Relaxed crystal structures

HfTaN2 (P4/mmm), relaxed in r2SCAN:
{"group": "P4/mmm", "cell": {"a": 3.151, "c": 4.464}, "sites": [["Hf", "1a", 0, 0, 0], ["Ta", "1d", 0.5, 0.5, 0.5], ["N", "1c", 0.5, 0.5, 0], ["N", "1b", 0, 0, 0.5]]}

FeHf2N4 (P63/mmc), no spin, relaxed in r2SCAN:
{"group": "P6_3/mmc", "cell": {"a": 3.222, "c": 17.414}, "sites": [["Hf", "4f", "1/3", "2/3", 0.0825], ["Fe", "2d", "1/3", "2/3", 0.75], ["N", "2a", 0, 0, 0], ["N", "4f", "1/3", "2/3", 0.6341], ["N", "2c", "1/3", "2/3", 0.25]]}

CrHf2N4 (P63/mmc), relaxed in r2SCAN:
{"group": "P6_3/mmc", "cell": {"a": 3.271, "c": 17.383}, "sites": [["Hf", "4f", "1/3", "2/3", 0.0823], ["Cr", "2d", "1/3", "2/3", 0.75], ["N", "2a", 0, 0, 0], ["N", "4f", "1/3", "2/3", 0.6323], ["N", "2c", "1/3", "2/3", 0.25]]}

MnHf2N4 (P63/mmc), relaxed in r2SCAN:
{"group": "P6_3/mmc", "cell": {"a": 3.344, "c": 16.531}, "sites": [["Hf", "4f", "1/3", "2/3", 0.0864], ["Mn", "2d", "1/3", "2/3", 0.75], ["N", "2a", 0, 0, 0], ["N", "4f", "1/3", "2/3", 0.6329], ["N", "2c", "1/3", "2/3", 0.25]]}

MnHf2N4 (Pnnm), relaxed in r2SCAN:
{"group": "Pnnm", "cell": {"a": 5.75, "b": 16.767, "c": 3.337}, "sites": [["Mn", "4g", 0.3375, 0.2493, 0], ["Hf", "4g", 0.3203, 0.9252, 0], ["Hf", "4g", 0.3287, 0.5969, 0], ["N", "2a", 0, 0, 0], ["N", "2c", 0, 0.5, 0], ["N", "4g", 0.3206, 0.3654, 0], ["N", "4g", 0.3307, 0.7341, 0], ["N", "4g", 0.3554, 0.1335, 0]]}

CrHf2N4 (R3m), relaxed in r2SCAN:
{"group": "R3m", "cell": {"a": 3.254, "c": 26.352}, "sites": [["Hf", "3a", 0, 0, 0.2788], ["Hf", "3a", 0, 0, 0.7207], ["Cr", "3a", 0, 0, 0.4975], ["N", "3a", 0, 0, -0.001], ["N", "3a", 0, 0, 0.42], ["N", "3a", 0, 0, 0.5769], ["N", "3a", 0, 0, 0.8296]]}

CrHf2N4 (Fd-3m), relaxed in r2SCAN:
{"group": "Fd-3m", "origin": 2, "cell": {"a": 8.79}, "sites": [["Cr", "8a", 0.125, 0.125, 0.125], ["Hf", "16d", 0.5, 0.5, 0.5], ["N", "32e", 0.2514, 0.2514, 0.2514]]}

Hf2GeN4 (Fd-3m), relaxed in r2SCAN:
{"group": "Fd-3m", "origin": 2, "cell": {"a": 8.795}, "sites": [["Ge", "8a", 0.125, 0.125, 0.125], ["Hf", "16d", 0.5, 0.5, 0.5], ["N", "32e", 0.2518, 0.2518, 0.2518]]}

CrHf2N4 (Pnma), relaxed in r2SCAN:
{"group": "Pnma", "cell": {"a": 8.67, "b": 3.049, "c": 10.995}, "sites": [["Hf", "4c", 0.7417, 0.25, 0.6522], ["Cr", "4c", 0.447, 0.25, 0.1083], ["Hf", "4c", 0.3881, 0.25, 0.6023], ["N", "4c", 0.2386, 0.25, 0.1975], ["N", "4c", 0.1495, 0.25, 0.4826], ["N", "4c", 0.4947, 0.25, 0.7977], ["N", "4c", 0.4295, 0.25, 0.4091]]}

CrHf2N4 (Pbam), relaxed in r2SCAN:
{"group": "Pbam", "cell": {"a": 5.38, "b": 8.91, "c": 3.123}, "sites": [["Cr", "2a", 0, 0, 0], ["Hf", "4h", 0.095, 0.3258, 0.5], ["N", "4h", 0.2429, 0.0466, 0.5], ["N", "4g", 0.3736, 0.2927, 0]]}
